Relaxed crystal structures

CaLuMg2Ni8 (R3m), relaxed in r2SCAN:
{"group": "R3m", "cell": {"a": 4.886, "c": 23.93}, "sites": [["Ca", "3a", 0, 0, 0], ["Lu", "3a", 0, 0, 0.499], ["Mg", "3a", 0, 0, 0.3738], ["Mg", "3a", 0, 0, 0.8752], ["Ni", "3a", 0, 0, 0.1873], ["Ni", "3a", 0, 0, 0.6874], ["Ni", "9b", 0.1643, 0.8357, 0.7716], ["Ni", "9b", 0.1668, 0.8332, 0.2687]]}

MgNi11 (P4/mmm), relaxed in r2SCAN:
{"group": "P4/mmm", "cell": {"a": 3.514, "c": 10.612}, "sites": [["Mg", "1a", 0, 0, 0], ["Ni", "1c", 0.5, 0.5, 0], ["Ni", "4i", 0, 0.5, 0.1771], ["Ni", "2g", 0, 0, 0.3388], ["Ni", "2h", 0.5, 0.5, 0.3369], ["Ni", "2e", 0, 0.5, 0.5]]}

MgNi11 (Immm), relaxed in r2SCAN:
{"group": "Immm", "cell": {"a": 10.581, "b": 7.049, "c": 3.516}, "sites": [["Mg", "2a", 0, 0, 0], ["Ni", "2d", 0.5, 0, 0.5], ["Ni", "4e", 0.3332, 0, 0], ["Ni", "4f", 0.3284, 0.5, 0], ["Ni", "8n", 0.1692, 0.2544, 0], ["Ni", "4h", 0, 0.2615, 0.5]]}

MgNi11 (C2/m), relaxed in r2SCAN:
{"group": "C2/m", "cell": {"a": 7.854, "b": 3.519, "c": 9.988, "beta": 108.1}, "sites": [["Mg", "2a", 0, 0, 0], ["Ni", "4i", 0.3368, 0, 0.0929], ["Ni", "4i", 0.6783, 0, 0.1764], ["Ni", "4i", 0.0057, 0, 0.2574], ["Ni", "4i", 0.3386, 0, 0.3375], ["Ni", "4i", 0.6694, 0, 0.4187], ["Ni", "2c", 0, 0, 0.5]]}

MgNi11 (Cmmm), relaxed in r2SCAN:
{"group": "Cmmm", "cell": {"a": 14.966, "b": 4.974, "c": 3.52}, "sites": [["Mg", "2a", 0, 0, 0], ["Ni", "2b", 0.5, 0, 0], ["Ni", "4g", 0.1699, 0, 0], ["Ni", "4g", 0.333, 0, 0], ["Ni", "8q", 0.0875, 0.258, 0.5], ["Ni", "4f", 0.25, 0.25, 0.5]]}

MgNi11 (P-3m1), relaxed in r2SCAN:
{"group": "P-3m1", "cell": {"a": 4.972, "c": 6.099}, "sites": [["Mg", "1a", 0, 0, 0], ["Ni", "3e", 0.5, 0, 0], ["Ni", "2d", "1/3", "2/3", 0.3208], ["Ni", "6i", 0.8301, 0.1699, 0.3411]]}

MgNi11 (C2/m), relaxed in r2SCAN:
{"group": "C2/m", "cell": {"a": 7.045, "b": 7.03, "c": 5.561, "beta": 108.45}, "sites": [["Mg", "2a", 0, 0, 0], ["Ni", "2b", 0, 0.5, 0], ["Ni", "4e", 0.25, 0.25, 0], ["Ni", "4i", 0.3383, 0, 0.3307], ["Ni", "4i", 0.8322, 0, 0.3458], ["Ni", "8j", 0.085, 0.255, 0.3395]]}
